Relaxed point defects in LaSi (Cmcm)

Each is one defect in a periodic cell, named by the atoms that it adds and removes. Nearby atoms may have rearranged, and its site needn't be the most stable one. Unless it was free, the lattice is the bulk crystal's, which may come from another functional.

One La vacancy (La23Si24, net moment 1.5 μB), relaxed in r2SCAN:
47
Lattice="9.118 0 -4.0001 0 -11.3737 0 9.118 0 -16.0004" pbc="T T T"
Si 11.401 -10.649 -16.999
Si 15.953 -10.649 -17.002
La 11.355 -7.331 -16.97
La 15.999 -7.331 -17.031
Si 13.677 -4.986 -17
La 13.677 -1.632 -17
La 13.726 -9.763 -15.007
Si 13.677 -6.48 -15.013
Si 9.118 -6.317 -15
La 11.408 -4.048 -15.002
Si 11.446 -0.739 -14.997
Si 11.416 -10.644 -12.999
La 11.365 -7.33 -13.028
Si 13.668 -4.977 -13.006
Si 9.119 -4.888 -12.997
La 13.681 -1.635 -13.003
La 9.121 -1.517 -13.046
La 9.12 -9.764 -11.009
Si 9.121 -6.433 -11.024
La 6.837 -4.079 -11.006
La 11.402 -4.074 -11.006
Si 6.834 -0.753 -10.999
Si 11.413 -0.748 -11.003
Si 6.85 -10.627 -8.998
Si 11.386 -10.627 -9.003
La 6.853 -7.315 -8.999
La 11.383 -7.315 -9.001
Si 9.118 -4.92 -9
La 9.118 -1.629 -9
La 4.559 -9.752 -7
La 9.116 -9.764 -6.991
Si 4.559 -6.464 -7
Si 9.115 -6.433 -6.976
La 6.834 -4.074 -6.995
Si 6.823 -0.748 -6.997
Si 6.82 -10.644 -5.001
La 6.871 -7.33 -4.972
Si 4.568 -4.977 -4.995
Si 9.117 -4.888 -5.003
La 4.555 -1.635 -4.997
La 9.115 -1.517 -4.955
La 4.51 -9.763 -2.994
Si 4.559 -6.48 -2.987
La 2.281 -4.079 -2.995
La 6.828 -4.048 -2.999
Si 2.284 -0.753 -3.001
Si 6.79 -0.739 -3.004

One Si vacancy (La24Si23, net moment 0.5 μB), relaxed in r2SCAN:
47
Lattice="9.118 0 -4.0001 0 -11.3737 0 9.118 0 -16.0004" pbc="T T T"
La 16.013 -4.116 -18.999
Si 15.948 -10.64 -16.996
La 16.004 -7.293 -16.974
Si 13.677 -4.966 -17
La 13.677 -1.646 -17
La 9.118 -9.862 -15
La 13.669 -9.749 -15.008
Si 13.641 -6.468 -15.01
La 11.341 -4.116 -15.002
Si 11.41 -0.776 -15.001
Si 11.407 -10.639 -12.998
La 11.34 -7.291 -12.986
Si 13.654 -4.972 -13.004
La 9.119 -1.641 -13.004
La 13.674 -1.637 -13.004
Si 9.113 -4.942 -12.921
La 9.12 -9.752 -11.004
Si 9.115 -6.377 -10.966
La 6.834 -4.065 -10.985
La 11.398 -4.064 -10.982
Si 6.833 -0.749 -10.999
Si 11.403 -0.748 -10.999
Si 6.831 -10.627 -9.003
Si 11.405 -10.627 -8.998
La 6.84 -7.305 -9.005
La 11.396 -7.305 -8.995
Si 9.118 -4.912 -9
La 9.118 -1.609 -9
La 9.116 -9.752 -6.997
La 4.559 -9.744 -7
Si 4.559 -6.467 -7
Si 9.121 -6.377 -7.035
La 6.838 -4.064 -7.018
Si 6.833 -0.748 -7.002
Si 9.123 -4.942 -5.079
Si 6.829 -10.639 -5.002
La 6.896 -7.291 -5.014
Si 4.582 -4.972 -4.997
La 4.562 -1.637 -4.996
La 9.117 -1.641 -4.996
La 4.567 -9.749 -2.993
Si 4.595 -6.468 -2.99
La 2.284 -4.065 -3.015
Si 6.826 -0.776 -2.999
Si 2.285 -0.749 -3.001
Si 2.289 -10.64 -1.005
La 2.232 -7.293 -1.026
